Relaxed structures from a DFT study of CO adsorbed on Ir(111) precovered with 5.8 O per nm²

They can include metastable forms and reference structures, such as a clean host or a free molecule. Learned potentials proposed many of the starting structures, and made any amorphous part.

A slab (Ir96O6), relaxed in rev-vdW-DF2 with the first 64 atoms held:
102
Lattice="10.9144 0 0 -5.4572 9.4522 0 0 0 27.5" pbc="T T F"
Ir 1.364 0.788 6
Ir 4.093 0.788 6
Ir 6.822 0.788 6
Ir 9.55 0.788 6
Ir 0 3.151 6
Ir 2.729 3.151 6
Ir 5.457 3.151 6
Ir 8.186 3.151 6
Ir -1.364 5.514 6
Ir 1.364 5.514 6
Ir 4.093 5.514 6
Ir 6.822 5.514 6
Ir -2.729 7.877 6
Ir 0 7.877 6
Ir 2.729 7.877 6
Ir 5.457 7.877 6
Ir 0 0 8.228
Ir 2.729 0 8.228
Ir 5.457 0 8.228
Ir 8.186 0 8.228
Ir -1.364 2.363 8.228
Ir 1.364 2.363 8.228
Ir 4.093 2.363 8.228
Ir 6.822 2.363 8.228
Ir -2.729 4.726 8.228
Ir 0 4.726 8.228
Ir 2.729 4.726 8.228
Ir 5.457 4.726 8.228
Ir -4.093 7.089 8.228
Ir -1.364 7.089 8.228
Ir 1.364 7.089 8.228
Ir 4.093 7.089 8.228
Ir 0 1.575 10.456
Ir 2.729 1.575 10.456
Ir 5.457 1.575 10.456
Ir 8.186 1.575 10.456
Ir -1.364 3.938 10.456
Ir 1.364 3.938 10.456
Ir 4.093 3.938 10.456
Ir 6.822 3.938 10.456
Ir -2.729 6.301 10.456
Ir 0 6.301 10.456
Ir 2.729 6.301 10.456
Ir 5.457 6.301 10.456
Ir -4.093 8.665 10.456
Ir -1.364 8.665 10.456
Ir 1.364 8.665 10.456
Ir 4.093 8.665 10.456
Ir 1.364 0.788 12.684
Ir 4.093 0.788 12.684
Ir 6.822 0.788 12.684
Ir 9.55 0.788 12.684
Ir 0 3.151 12.684
Ir 2.729 3.151 12.684
Ir 5.457 3.151 12.684
Ir 8.186 3.151 12.684
Ir -1.364 5.514 12.684
Ir 1.364 5.514 12.684
Ir 4.093 5.514 12.684
Ir 6.822 5.514 12.684
Ir -2.729 7.877 12.684
Ir 0 7.877 12.684
Ir 2.729 7.877 12.684
Ir 5.457 7.877 12.684
Ir 2.728 0.004 14.871
Ir 8.192 0.016 14.914
Ir 6.825 2.343 14.917
Ir -1.355 2.362 14.873
Ir 1.368 2.361 14.926
Ir 4.093 2.382 14.908
Ir -2.723 4.743 14.897
Ir -0.014 4.71 14.911
Ir 2.726 4.72 14.872
Ir 5.474 4.711 14.896
Ir -1.344 7.094 14.918
Ir 1.378 7.081 14.906
Ir 4.081 7.093 14.926
Ir 6.807 7.083 14.902
Ir -5.436 9.444 14.901
Ir -0.012 9.444 14.909
Ir 0.084 1.563 17.148
Ir 2.709 1.632 17.148
Ir 5.454 1.584 17.111
Ir -1.378 3.945 17.116
Ir 1.333 3.875 17.144
Ir 4.123 3.945 17.119
Ir 6.844 3.935 17.101
Ir -2.731 6.304 17.098
Ir 0.007 6.276 17.119
Ir 5.465 6.282 17.099
Ir -4.077 8.637 17.12
Ir 1.374 8.664 17.084
Ir 4.122 8.665 17.107
Ir 8.145 1.546 17.214
Ir 2.745 6.36 17.216
Ir -1.3 8.621 17.215
O 4.086 0.85 18.434
O 9.631 0.767 18.434
O 1.326 5.455 18.436
O 8.184 3.212 18.463
O 4.162 5.484 18.461
O -2.768 7.827 18.461

A slab (Ir96O6), relaxed in rev-vdW-DF2 with the first 64 atoms held:
102
Lattice="10.9144 0 0 -5.4572 9.4522 0 0 0 27.5" pbc="T T F"
Ir 1.364 0.788 6
Ir 4.093 0.788 6
Ir 6.822 0.788 6
Ir 9.55 0.788 6
Ir 0 3.151 6
Ir 2.729 3.151 6
Ir 5.457 3.151 6
Ir 8.186 3.151 6
Ir -1.364 5.514 6
Ir 1.364 5.514 6
Ir 4.093 5.514 6
Ir 6.822 5.514 6
Ir -2.729 7.877 6
Ir 0 7.877 6
Ir 2.729 7.877 6
Ir 5.457 7.877 6
Ir 0 0 8.228
Ir 2.729 0 8.228
Ir 5.457 0 8.228
Ir 8.186 0 8.228
Ir -1.364 2.363 8.228
Ir 1.364 2.363 8.228
Ir 4.093 2.363 8.228
Ir 6.822 2.363 8.228
Ir -2.729 4.726 8.228
Ir 0 4.726 8.228
Ir 2.729 4.726 8.228
Ir 5.457 4.726 8.228
Ir -4.093 7.089 8.228
Ir -1.364 7.089 8.228
Ir 1.364 7.089 8.228
Ir 4.093 7.089 8.228
Ir 0 1.575 10.456
Ir 2.729 1.575 10.456
Ir 5.457 1.575 10.456
Ir 8.186 1.575 10.456
Ir -1.364 3.938 10.456
Ir 1.364 3.938 10.456
Ir 4.093 3.938 10.456
Ir 6.822 3.938 10.456
Ir -2.729 6.301 10.456
Ir 0 6.301 10.456
Ir 2.729 6.301 10.456
Ir 5.457 6.301 10.456
Ir -4.093 8.665 10.456
Ir -1.364 8.665 10.456
Ir 1.364 8.665 10.456
Ir 4.093 8.665 10.456
Ir 1.364 0.788 12.684
Ir 4.093 0.788 12.684
Ir 6.822 0.788 12.684
Ir 9.55 0.788 12.684
Ir 0 3.151 12.684
Ir 2.729 3.151 12.684
Ir 5.457 3.151 12.684
Ir 8.186 3.151 12.684
Ir -1.364 5.514 12.684
Ir 1.364 5.514 12.684
Ir 4.093 5.514 12.684
Ir 6.822 5.514 12.684
Ir -2.729 7.877 12.684
Ir 0 7.877 12.684
Ir 2.729 7.877 12.684
Ir 5.457 7.877 12.684
Ir 1.378 2.367 14.912
Ir 4.098 2.36 14.872
Ir 6.811 2.366 14.928
Ir 9.55 2.36 14.876
Ir -2.725 4.731 14.872
Ir -0.015 4.73 14.923
Ir 2.73 4.729 14.874
Ir 5.475 4.735 14.939
Ir -4.087 7.089 14.874
Ir 1.365 7.092 14.874
Ir 4.094 7.071 14.926
Ir -2.731 9.431 14.923
Ir 0.004 9.449 14.874
Ir 2.73 9.448 14.921
Ir 5.456 9.448 14.874
Ir -1.354 7.092 14.952
Ir 8.198 1.505 17.124
Ir 0.036 1.584 17.057
Ir 2.691 1.591 17.127
Ir 5.434 1.579 17.12
Ir -1.355 3.895 17.124
Ir 1.378 3.874 17.124
Ir 4.085 3.923 17.069
Ir -2.716 6.298 17.142
Ir 2.731 6.261 17.121
Ir -4.118 8.679 17.127
Ir 1.43 8.689 17.148
Ir 4.05 8.684 17.128
Ir 6.771 3.874 17.211
Ir -0.058 6.216 17.206
Ir 5.393 6.27 17.213
Ir -1.453 8.638 17.207
O 4.06 0.846 18.443
O 8.237 3.066 18.435
O 1.407 5.438 18.442
O 6.866 5.528 18.435
O 0.07 7.905 18.386
O 5.421 7.948 18.441

A slab (Ir96O6), relaxed in rev-vdW-DF2 with the first 64 atoms held:
102
Lattice="10.9144 0 0 -5.4572 9.4522 0 0 0 27.5" pbc="T T F"
Ir 1.364 0.788 6
Ir 4.093 0.788 6
Ir 6.822 0.788 6
Ir 9.55 0.788 6
Ir 0 3.151 6
Ir 2.729 3.151 6
Ir 5.457 3.151 6
Ir 8.186 3.151 6
Ir -1.364 5.514 6
Ir 1.364 5.514 6
Ir 4.093 5.514 6
Ir 6.822 5.514 6
Ir -2.729 7.877 6
Ir 0 7.877 6
Ir 2.729 7.877 6
Ir 5.457 7.877 6
Ir 0 0 8.228
Ir 2.729 0 8.228
Ir 5.457 0 8.228
Ir 8.186 0 8.228
Ir -1.364 2.363 8.228
Ir 1.364 2.363 8.228
Ir 4.093 2.363 8.228
Ir 6.822 2.363 8.228
Ir -2.729 4.726 8.228
Ir 0 4.726 8.228
Ir 2.729 4.726 8.228
Ir 5.457 4.726 8.228
Ir -4.093 7.089 8.228
Ir -1.364 7.089 8.228
Ir 1.364 7.089 8.228
Ir 4.093 7.089 8.228
Ir 0 1.575 10.456
Ir 2.729 1.575 10.456
Ir 5.457 1.575 10.456
Ir 8.186 1.575 10.456
Ir -1.364 3.938 10.456
Ir 1.364 3.938 10.456
Ir 4.093 3.938 10.456
Ir 6.822 3.938 10.456
Ir -2.729 6.301 10.456
Ir 0 6.301 10.456
Ir 2.729 6.301 10.456
Ir 5.457 6.301 10.456
Ir -4.093 8.665 10.456
Ir -1.364 8.665 10.456
Ir 1.364 8.665 10.456
Ir 4.093 8.665 10.456
Ir 1.364 0.788 12.684
Ir 4.093 0.788 12.684
Ir 6.822 0.788 12.684
Ir 9.55 0.788 12.684
Ir 0 3.151 12.684
Ir 2.729 3.151 12.684
Ir 5.457 3.151 12.684
Ir 8.186 3.151 12.684
Ir -1.364 5.514 12.684
Ir 1.364 5.514 12.684
Ir 4.093 5.514 12.684
Ir 6.822 5.514 12.684
Ir -2.729 7.877 12.684
Ir 0 7.877 12.684
Ir 2.729 7.877 12.684
Ir 5.457 7.877 12.684
Ir 0.003 0.018 14.905
Ir 5.461 0 14.871
Ir 1.366 2.34 14.921
Ir 6.819 2.339 14.917
Ir 4.097 2.379 14.901
Ir 9.548 2.361 14.871
Ir -2.712 4.717 14.899
Ir 0 4.74 14.898
Ir 2.715 4.711 14.893
Ir 5.463 4.737 14.904
Ir -1.362 7.107 14.908
Ir 1.386 7.08 14.896
Ir 4.097 7.105 14.902
Ir 6.813 7.082 14.908
Ir -2.727 9.433 14.92
Ir 2.729 9.436 14.927
Ir 2.747 1.573 17.105
Ir 5.489 1.609 17.132
Ir 8.119 1.569 17.137
Ir 1.355 3.936 17.095
Ir 4.087 3.936 17.094
Ir 6.878 3.892 17.066
Ir -1.373 3.976 17.137
Ir -2.713 6.247 17.073
Ir 0.021 6.301 17.104
Ir 2.73 6.261 17.115
Ir -4.063 8.645 17.123
Ir 1.383 8.628 17.125
Ir 0.05 1.58 17.201
Ir 5.519 6.239 17.195
Ir -1.402 8.623 17.215
Ir 4.045 8.639 17.191
O 9.484 0.827 18.433
O 4.117 0.856 18.444
O 5.528 7.88 18.439
O 0.005 3.237 18.456
O 4.059 5.444 18.455
O 0.051 7.831 18.458

A slab (Ir96O6), relaxed in rev-vdW-DF2 with the first 64 atoms held:
102
Lattice="10.9144 0 0 -5.4572 9.4522 0 0 0 27.5" pbc="T T F"
Ir 1.364 0.788 6
Ir 4.093 0.788 6
Ir 6.822 0.788 6
Ir 9.55 0.788 6
Ir 0 3.151 6
Ir 2.729 3.151 6
Ir 5.457 3.151 6
Ir 8.186 3.151 6
Ir -1.364 5.514 6
Ir 1.364 5.514 6
Ir 4.093 5.514 6
Ir 6.822 5.514 6
Ir -2.729 7.877 6
Ir 0 7.877 6
Ir 2.729 7.877 6
Ir 5.457 7.877 6
Ir 0 0 8.228
Ir 2.729 0 8.228
Ir 5.457 0 8.228
Ir 8.186 0 8.228
Ir -1.364 2.363 8.228
Ir 1.364 2.363 8.228
Ir 4.093 2.363 8.228
Ir 6.822 2.363 8.228
Ir -2.729 4.726 8.228
Ir 0 4.726 8.228
Ir 2.729 4.726 8.228
Ir 5.457 4.726 8.228
Ir -4.093 7.089 8.228
Ir -1.364 7.089 8.228
Ir 1.364 7.089 8.228
Ir 4.093 7.089 8.228
Ir 0 1.575 10.456
Ir 2.729 1.575 10.456
Ir 5.457 1.575 10.456
Ir 8.186 1.575 10.456
Ir -1.364 3.938 10.456
Ir 1.364 3.938 10.456
Ir 4.093 3.938 10.456
Ir 6.822 3.938 10.456
Ir -2.729 6.301 10.456
Ir 0 6.301 10.456
Ir 2.729 6.301 10.456
Ir 5.457 6.301 10.456
Ir -4.093 8.665 10.456
Ir -1.364 8.665 10.456
Ir 1.364 8.665 10.456
Ir 4.093 8.665 10.456
Ir 1.364 0.788 12.684
Ir 4.093 0.788 12.684
Ir 6.822 0.788 12.684
Ir 9.55 0.788 12.684
Ir 0 3.151 12.684
Ir 2.729 3.151 12.684
Ir 5.457 3.151 12.684
Ir 8.186 3.151 12.684
Ir -1.364 5.514 12.684
Ir 1.364 5.514 12.684
Ir 4.093 5.514 12.684
Ir 6.822 5.514 12.684
Ir -2.729 7.877 12.684
Ir 0 7.877 12.684
Ir 2.729 7.877 12.684
Ir 5.457 7.877 12.684
Ir 2.733 0.013 14.907
Ir -1.362 2.359 14.873
Ir 1.359 2.365 14.914
Ir 4.104 2.36 14.872
Ir 6.841 2.37 14.912
Ir -2.731 4.741 14.906
Ir 0.013 4.719 14.909
Ir 2.734 4.745 14.901
Ir 5.44 4.716 14.908
Ir -1.366 7.072 14.922
Ir 1.364 7.093 14.874
Ir 4.093 7.091 14.942
Ir 6.817 7.088 14.872
Ir 0.003 9.432 14.914
Ir 2.727 9.449 14.877
Ir 5.46 9.429 14.92
Ir 5.519 1.539 17.06
Ir 0.011 1.564 17.101
Ir 2.757 1.572 17.09
Ir 8.177 1.622 17.148
Ir -1.359 3.928 17.072
Ir 4.108 3.902 17.121
Ir 6.82 3.879 17.129
Ir -0.004 6.284 17.128
Ir 5.454 6.264 17.134
Ir -4.061 8.667 17.126
Ir -1.31 8.686 17.117
Ir 1.327 8.684 17.148
Ir 1.318 3.855 17.198
Ir -2.662 6.256 17.21
Ir 2.789 6.284 17.211
Ir 4.181 8.641 17.212
O 9.562 0.854 18.436
O 6.79 5.447 18.438
O 1.331 5.5 18.427
O -2.689 7.936 18.437
O 2.685 7.931 18.428
O 2.797 3.08 18.459

A slab (CIr96O7), relaxed in rev-vdW-DF2 with the first 64 atoms held:
104
Lattice="10.9144 0 0 -5.4572 9.4522 0 0 0 27.5" pbc="T T F"
Ir 1.364 0.788 6
Ir 4.093 0.788 6
Ir 6.822 0.788 6
Ir 9.55 0.788 6
Ir 0 3.151 6
Ir 2.729 3.151 6
Ir 5.457 3.151 6
Ir 8.186 3.151 6
Ir -1.364 5.514 6
Ir 1.364 5.514 6
Ir 4.093 5.514 6
Ir 6.822 5.514 6
Ir -2.729 7.877 6
Ir 0 7.877 6
Ir 2.729 7.877 6
Ir 5.457 7.877 6
Ir 0 0 8.228
Ir 2.729 0 8.228
Ir 5.457 0 8.228
Ir 8.186 0 8.228
Ir -1.364 2.363 8.228
Ir 1.364 2.363 8.228
Ir 4.093 2.363 8.228
Ir 6.822 2.363 8.228
Ir -2.729 4.726 8.228
Ir 0 4.726 8.228
Ir 2.729 4.726 8.228
Ir 5.457 4.726 8.228
Ir -4.093 7.089 8.228
Ir -1.364 7.089 8.228
Ir 1.364 7.089 8.228
Ir 4.093 7.089 8.228
Ir 0 1.575 10.456
Ir 2.729 1.575 10.456
Ir 5.457 1.575 10.456
Ir 8.186 1.575 10.456
Ir -1.364 3.938 10.456
Ir 1.364 3.938 10.456
Ir 4.093 3.938 10.456
Ir 6.822 3.938 10.456
Ir -2.729 6.301 10.456
Ir 0 6.301 10.456
Ir 2.729 6.301 10.456
Ir 5.457 6.301 10.456
Ir -4.093 8.665 10.456
Ir -1.364 8.665 10.456
Ir 1.364 8.665 10.456
Ir 4.093 8.665 10.456
Ir 1.364 0.788 12.684
Ir 4.093 0.788 12.684
Ir 6.822 0.788 12.684
Ir 9.55 0.788 12.684
Ir 0 3.151 12.684
Ir 2.729 3.151 12.684
Ir 5.457 3.151 12.684
Ir 8.186 3.151 12.684
Ir -1.364 5.514 12.684
Ir 1.364 5.514 12.684
Ir 4.093 5.514 12.684
Ir 6.822 5.514 12.684
Ir -2.729 7.877 12.684
Ir 0 7.877 12.684
Ir 2.729 7.877 12.684
Ir 5.457 7.877 12.684
Ir 0.001 0.01 14.885
Ir -1.356 2.356 14.886
Ir 1.363 2.356 14.929
Ir 4.09 2.359 14.871
Ir 6.815 2.364 14.932
Ir -2.724 4.729 14.87
Ir -0.015 4.72 14.921
Ir 2.725 4.723 14.874
Ir 5.475 4.735 14.933
Ir -4.088 7.093 14.871
Ir 1.364 7.093 14.871
Ir 4.093 7.074 14.923
Ir -2.74 9.434 14.92
Ir 0.003 9.448 14.869
Ir 2.737 9.45 14.92
Ir -1.354 7.091 14.95
Ir 8.173 1.506 17.12
Ir 2.725 1.594 17.106
Ir 5.43 1.574 17.116
Ir -1.371 3.913 17.115
Ir 1.394 3.902 17.097
Ir 4.087 3.925 17.066
Ir -2.714 6.299 17.139
Ir 2.729 6.261 17.126
Ir -4.112 8.657 17.118
Ir 1.42 8.683 17.142
Ir 4.04 8.664 17.118
Ir 6.764 3.879 17.207
Ir -0.057 6.218 17.205
Ir 5.394 6.264 17.208
Ir -1.453 8.64 17.208
Ir 0.017 1.574 17.265
O 8.222 3.075 18.429
O 6.867 5.529 18.436
O 0.065 7.905 18.39
O 5.42 7.931 18.436
O 4.073 0.839 18.454
O 1.406 5.455 18.45
C -0.004 1.564 19.121
O 0.004 1.569 20.272

A slab (CIr96O7), relaxed in rev-vdW-DF2 with the first 64 atoms held:
104
Lattice="10.9144 0 0 -5.4572 9.4522 0 0 0 27.5" pbc="T T F"
Ir 1.364 0.788 6
Ir 4.093 0.788 6
Ir 6.822 0.788 6
Ir 9.55 0.788 6
Ir 0 3.151 6
Ir 2.729 3.151 6
Ir 5.457 3.151 6
Ir 8.186 3.151 6
Ir -1.364 5.514 6
Ir 1.364 5.514 6
Ir 4.093 5.514 6
Ir 6.822 5.514 6
Ir -2.729 7.877 6
Ir 0 7.877 6
Ir 2.729 7.877 6
Ir 5.457 7.877 6
Ir 0 0 8.228
Ir 2.729 0 8.228
Ir 5.457 0 8.228
Ir 8.186 0 8.228
Ir -1.364 2.363 8.228
Ir 1.364 2.363 8.228
Ir 4.093 2.363 8.228
Ir 6.822 2.363 8.228
Ir -2.729 4.726 8.228
Ir 0 4.726 8.228
Ir 2.729 4.726 8.228
Ir 5.457 4.726 8.228
Ir -4.093 7.089 8.228
Ir -1.364 7.089 8.228
Ir 1.364 7.089 8.228
Ir 4.093 7.089 8.228
Ir 0 1.575 10.456
Ir 2.729 1.575 10.456
Ir 5.457 1.575 10.456
Ir 8.186 1.575 10.456
Ir -1.364 3.938 10.456
Ir 1.364 3.938 10.456
Ir 4.093 3.938 10.456
Ir 6.822 3.938 10.456
Ir -2.729 6.301 10.456
Ir 0 6.301 10.456
Ir 2.729 6.301 10.456
Ir 5.457 6.301 10.456
Ir -4.093 8.665 10.456
Ir -1.364 8.665 10.456
Ir 1.364 8.665 10.456
Ir 4.093 8.665 10.456
Ir 1.364 0.788 12.684
Ir 4.093 0.788 12.684
Ir 6.822 0.788 12.684
Ir 9.55 0.788 12.684
Ir 0 3.151 12.684
Ir 2.729 3.151 12.684
Ir 5.457 3.151 12.684
Ir 8.186 3.151 12.684
Ir -1.364 5.514 12.684
Ir 1.364 5.514 12.684
Ir 4.093 5.514 12.684
Ir 6.822 5.514 12.684
Ir -2.729 7.877 12.684
Ir 0 7.877 12.684
Ir 2.729 7.877 12.684
Ir 5.457 7.877 12.684
Ir 0.024 0.008 14.911
Ir 2.736 0.01 14.884
Ir 5.439 0.006 14.924
Ir 1.377 2.361 14.885
Ir 6.821 2.365 14.872
Ir 9.541 2.365 14.928
Ir -2.72 4.727 14.945
Ir 0.005 4.726 14.875
Ir 2.729 4.699 14.923
Ir 5.458 4.723 14.874
Ir -1.36 7.09 14.873
Ir 1.366 7.085 14.917
Ir 4.092 7.084 14.872
Ir 6.822 7.071 14.921
Ir 2.729 9.448 14.871
Ir 4.101 2.364 14.95
Ir -0.006 1.515 17.117
Ir 8.196 1.527 17.117
Ir 1.359 3.914 17.118
Ir 6.838 3.937 17.143
Ir 0.069 6.329 17.144
Ir 2.688 6.325 17.124
Ir 5.434 6.318 17.13
Ir 1.381 8.596 17.121
Ir -4.134 8.663 17.116
Ir -1.379 8.653 17.115
Ir 4.128 8.671 17.05
Ir 5.439 1.512 17.193
Ir -1.427 3.864 17.202
Ir 4.044 3.931 17.19
Ir -2.81 6.266 17.203
Ir 2.72 1.558 17.28
O 6.887 0.697 18.441
O 0.031 3.087 18.435
O 5.503 3.166 18.426
O -1.289 5.546 18.391
O 4.059 5.598 18.444
O -2.758 7.918 18.437
C 2.676 1.531 19.135
O 2.664 1.522 20.286

A slab (CIr96O7), relaxed in rev-vdW-DF2 with the first 64 atoms held:
104
Lattice="10.9144 0 0 -5.4572 9.4522 0 0 0 27.5" pbc="T T F"
Ir 1.364 0.788 6
Ir 4.093 0.788 6
Ir 6.822 0.788 6
Ir 9.55 0.788 6
Ir 0 3.151 6
Ir 2.729 3.151 6
Ir 5.457 3.151 6
Ir 8.186 3.151 6
Ir -1.364 5.514 6
Ir 1.364 5.514 6
Ir 4.093 5.514 6
Ir 6.822 5.514 6
Ir -2.729 7.877 6
Ir 0 7.877 6
Ir 2.729 7.877 6
Ir 5.457 7.877 6
Ir 0 0 8.228
Ir 2.729 0 8.228
Ir 5.457 0 8.228
Ir 8.186 0 8.228
Ir -1.364 2.363 8.228
Ir 1.364 2.363 8.228
Ir 4.093 2.363 8.228
Ir 6.822 2.363 8.228
Ir -2.729 4.726 8.228
Ir 0 4.726 8.228
Ir 2.729 4.726 8.228
Ir 5.457 4.726 8.228
Ir -4.093 7.089 8.228
Ir -1.364 7.089 8.228
Ir 1.364 7.089 8.228
Ir 4.093 7.089 8.228
Ir 0 1.575 10.456
Ir 2.729 1.575 10.456
Ir 5.457 1.575 10.456
Ir 8.186 1.575 10.456
Ir -1.364 3.938 10.456
Ir 1.364 3.938 10.456
Ir 4.093 3.938 10.456
Ir 6.822 3.938 10.456
Ir -2.729 6.301 10.456
Ir 0 6.301 10.456
Ir 2.729 6.301 10.456
Ir 5.457 6.301 10.456
Ir -4.093 8.665 10.456
Ir -1.364 8.665 10.456
Ir 1.364 8.665 10.456
Ir 4.093 8.665 10.456
Ir 1.364 0.788 12.684
Ir 4.093 0.788 12.684
Ir 6.822 0.788 12.684
Ir 9.55 0.788 12.684
Ir 0 3.151 12.684
Ir 2.729 3.151 12.684
Ir 5.457 3.151 12.684
Ir 8.186 3.151 12.684
Ir -1.364 5.514 12.684
Ir 1.364 5.514 12.684
Ir 4.093 5.514 12.684
Ir 6.822 5.514 12.684
Ir -2.729 7.877 12.684
Ir 0 7.877 12.684
Ir 2.729 7.877 12.684
Ir 5.457 7.877 12.684
Ir 2.744 0.008 14.918
Ir -1.36 2.369 14.87
Ir 1.348 2.355 14.902
Ir 4.096 2.364 14.871
Ir 6.845 2.373 14.935
Ir -2.725 4.743 14.909
Ir 0.009 4.727 14.922
Ir 2.729 4.734 14.882
Ir 5.451 4.711 14.917
Ir -1.373 7.072 14.911
Ir 1.374 7.078 14.88
Ir 4.092 7.081 14.936
Ir 6.815 7.087 14.867
Ir -5.442 9.44 14.898
Ir -0.008 9.439 14.904
Ir 2.722 9.45 14.924
Ir 0.012 1.544 17.122
Ir 2.726 1.585 17.115
Ir 5.458 1.569 17.075
Ir 1.331 3.927 17.131
Ir 4.086 3.908 17.112
Ir -1.288 3.968 17.147
Ir 0.021 6.237 17.142
Ir 5.437 6.307 17.11
Ir 4.143 8.629 17.094
Ir -4.075 8.684 17.108
Ir 1.361 8.654 17.091
Ir 8.151 1.514 17.198
Ir 6.754 3.904 17.192
Ir -2.713 6.287 17.209
Ir -1.357 8.732 17.2
Ir 2.76 6.303 17.272
O 9.605 0.731 18.45
O 2.715 3.15 18.443
O 8.261 3.175 18.396
O 0.056 7.829 18.425
O 6.738 5.519 18.456
O -2.772 7.94 18.461
C 2.709 6.273 19.127
O 2.696 6.266 20.279
